Relaxed surfaces of Ti4SiN3 (P-3m1)

Miller indices refer to the conventional cell with roughly a = 3.0 Å, c = 22.5 Å. A slab's termination, or an adsorbate's site, needn't be the most stable one. Unless it was free, the lattice is the bulk crystal's, which may come from another functional.

A (10-16) slab (30 N, 10 Si and 40 Ti atoms), relaxed in r2SCAN:
80
Lattice="2.9794 0 0 0 27.4547 0 0 0 23.8133" pbc="T T F"
N 1.458 1.62 7.45
Si 2.948 10.313 7.443
N 1.458 26.098 7.54
Ti 2.947 2.995 7.582
N 1.457 14.199 7.591
N 1.458 17.207 7.601
N 1.458 20.171 7.589
N 1.458 23.146 7.554
Ti 2.948 0.132 7.662
Ti 2.947 21.672 7.747
Ti 2.948 24.613 7.723
Ti 1.459 8.083 7.831
Ti 2.947 12.878 7.775
Ti 2.947 15.742 7.785
Ti 2.947 18.679 7.763
Si 1.457 5.17 7.911
N 2.948 0.182 9.642
Ti 1.458 1.651 9.634
Ti 2.947 6.418 9.677
Si 2.948 8.999 9.66
Ti 1.458 23.156 9.731
N 2.948 24.665 9.724
Ti 1.458 26.155 9.728
Ti 1.458 11.174 9.768
N 2.947 12.706 9.801
Ti 1.458 14.2 9.793
N 2.947 15.715 9.787
Ti 1.458 17.217 9.782
N 2.947 18.702 9.766
Ti 1.458 20.197 9.759
N 2.948 21.678 9.757
Si 2.948 3.823 10.05
Si 1.457 7.593 11.585
Ti 2.948 0.167 11.71
Ti 1.458 4.988 11.881
N 1.458 11.24 11.899
Ti 2.947 12.734 11.889
N 1.458 14.227 11.9
Ti 2.947 15.722 11.889
N 1.458 17.22 11.891
Ti 2.948 18.716 11.881
N 1.458 20.211 11.872
Ti 2.948 21.709 11.873
N 1.458 23.204 11.863
Ti 2.948 24.697 11.873
N 1.458 26.192 11.864
Ti 2.947 9.81 12.053
Si 1.459 2.384 12.177
Si 2.947 6.154 13.713
Ti 1.458 11.276 14.034
N 2.948 12.767 14.039
Ti 1.458 14.275 14.031
N 2.948 15.753 14.006
Ti 1.458 17.235 14.004
N 2.948 18.73 13.997
Ti 1.458 20.215 13.981
N 2.948 21.717 13.976
Ti 1.458 23.232 13.97
N 2.948 24.726 13.962
Ti 1.458 26.258 13.994
Si 2.947 0.978 14.102
Ti 2.948 3.559 14.086
Ti 1.458 8.326 14.129
N 2.947 9.794 14.121
Ti 1.457 1.894 15.932
Si 1.459 4.807 15.852
Ti 2.947 12.819 16.04
Ti 2.948 15.76 16.016
Ti 2.948 18.753 16
Ti 2.948 21.689 15.978
Ti 2.948 24.554 15.987
Ti 2.947 9.845 16.1
Ti 2.948 6.982 16.181
N 1.458 11.334 16.223
N 1.458 14.286 16.208
N 1.458 17.261 16.174
N 1.458 20.225 16.162
N 1.458 23.232 16.172
N 1.458 8.357 16.313
Si 2.947 27.118 16.319

A (10-13) slab (30 N, 10 Si and 40 Ti atoms), relaxed in r2SCAN with the first 43 atoms held:
80
Lattice="2.9794 0 0 1.4897 23.9584 0 0 0 29.6693" pbc="T T F"
N 1.49 22.894 11.895
N 2.979 15.096 11.96
Si 1.49 7.45 12.076
Ti 2.979 5.25 12.234
Ti 2.979 21.457 12.314
Ti 1.49 13.706 12.394
Si 2.979 11.506 12.552
N 1.49 3.861 12.668
N 1.49 20.021 12.732
Ti 2.979 2.433 13.089
Ti 2.979 18.588 13.152
N 1.49 0.986 13.504
Ti 2.979 9.061 13.535
N 1.49 17.137 13.565
Ti 1.49 23.493 13.918
Ti 2.979 15.69 13.98
N 2.979 22.06 14.337
N 1.49 14.262 14.402
Si 2.979 6.616 14.518
Ti 1.49 4.417 14.676
Ti 2.979 12.872 14.836
Ti 1.49 20.624 14.756
Si 1.49 10.673 14.994
N 2.979 3.027 15.11
N 2.979 19.187 15.174
Ti 1.49 1.599 15.531
Ti 1.49 17.755 15.594
N 2.979 0.153 15.946
Ti 1.49 8.228 15.977
N 2.979 16.303 16.007
Ti 1.49 14.856 16.422
Ti 2.979 22.659 16.359
N 2.979 13.429 16.843
N 1.49 21.227 16.779
Si 1.49 5.783 16.96
Ti 2.979 3.583 17.117
Ti 2.979 19.79 17.198
Ti 1.49 12.039 17.278
Si 2.979 9.839 17.436
N 1.49 2.193 17.552
N 1.49 18.354 17.616
Ti 2.979 0.766 17.973
Ti 2.979 16.921 18.036
Ti 2.979 6.755 7.513
N 1.49 5.469 7.746
Ti 2.979 4.073 8.336
N 1.49 2.604 8.6
Ti 2.979 1.223 9.15
N 2.979 23.711 9.389
Si 2.979 8.351 9.5
Ti 1.49 6.086 9.845
Ti 1.49 22.323 9.977
N 2.979 4.679 10.243
N 2.979 20.835 10.234
Ti 1.49 3.265 10.681
Ti 1.49 19.449 10.811
N 2.979 1.808 11.05
N 2.979 17.97 11.068
Ti 1.49 9.857 11.151
Ti 1.49 0.349 11.483
Ti 1.49 16.585 11.65
Ti 2.979 7.45 18.342
N 1.49 15.49 18.456
N 2.979 23.299 18.476
Ti 1.49 21.81 18.702
Ti 2.979 14.051 18.836
Si 2.979 4.962 19.34
N 1.49 12.651 19.274
N 2.979 20.416 19.271
Ti 1.49 18.922 19.534
Ti 2.979 11.273 19.668
Si 1.49 9.087 19.785
N 2.979 17.549 20.127
Ti 1.49 16.092 20.366
Ti 1.49 6.661 20.673
N 2.979 14.703 20.928
Ti 1.49 13.231 21.196
N 2.979 11.866 21.78
Si 2.979 8.329 22.038
Ti 1.49 10.493 21.966

A (10-12) slab (30 N, 10 Si and 40 Ti atoms), relaxed in r2SCAN:
80
Lattice="2.9794 0 0 0 23.2533 0 0 0 31.5827" pbc="T T F"
Ti 0 6.976 7.597
N 1.49 5.747 8.006
Ti 0 4.431 8.75
N 1.49 3.018 9.154
Si 0 8.74 9.379
Ti 0 1.712 9.827
Ti 1.49 6.562 10.042
N 1.49 0.285 10.182
N 0 5.221 10.595
Ti 1.49 10.309 10.929
Ti 0 22.23 10.881
Ti 1.49 3.868 11.176
N 1.49 20.787 11.253
N 0 2.46 11.676
Ti 0 19.47 11.945
Si 0 12.145 12.088
Ti 1.49 1.054 12.223
Si 1.49 8.046 12.168
N 1.49 18.048 12.313
Ti 0 5.922 12.546
N 0 22.955 12.762
Ti 0 16.742 12.998
N 1.49 4.617 13.142
Ti 1.49 21.583 13.278
Ti 0 9.787 13.393
N 1.49 15.304 13.383
Ti 0 3.235 13.666
N 0 20.199 13.816
Ti 0 14.02 13.907
N 1.49 1.856 14.197
Si 1.49 11.728 14.348
Ti 1.49 18.826 14.348
Ti 0 0.47 14.731
Si 0 7.495 14.673
N 0 17.432 14.882
Ti 1.49 5.343 15.085
N 1.49 22.344 15.258
Ti 1.49 16.019 15.423
N 0 4.027 15.659
Ti 1.49 9.336 15.791
Ti 0 20.963 15.791
N 0 14.646 15.924
Ti 1.49 2.653 16.16
N 1.49 19.582 16.325
Ti 1.49 13.329 16.497
N 0 1.24 16.7
Si 0 11.177 16.91
Ti 0 18.202 16.852
Si 1.49 6.944 17.235
Ti 1.49 23.1 17.234
N 1.49 16.816 17.386
Ti 0 4.652 17.676
N 0 21.727 17.767
Ti 0 15.438 17.916
N 1.49 3.369 18.2
Ti 0 8.885 18.19
Ti 1.49 20.343 18.305
N 1.49 14.056 18.441
Ti 0 1.931 18.585
N 0 18.971 18.821
Ti 0 12.75 19.036
N 1.49 0.625 19.27
Si 1.49 10.627 19.415
Ti 1.49 17.618 19.359
Si 0 6.528 19.494
Ti 0 22.456 19.638
N 0 16.212 19.907
N 1.49 21.138 20.329
Ti 1.49 14.805 20.407
Ti 1.49 8.363 20.654
Ti 0 19.696 20.701
N 0 13.451 20.988
N 1.49 18.387 21.401
Ti 1.49 12.11 21.54
Ti 0 16.96 21.756
Si 0 9.932 22.204
N 1.49 15.654 22.429
Ti 0 14.241 22.833
N 1.49 12.926 23.577
Ti 0 11.697 23.985
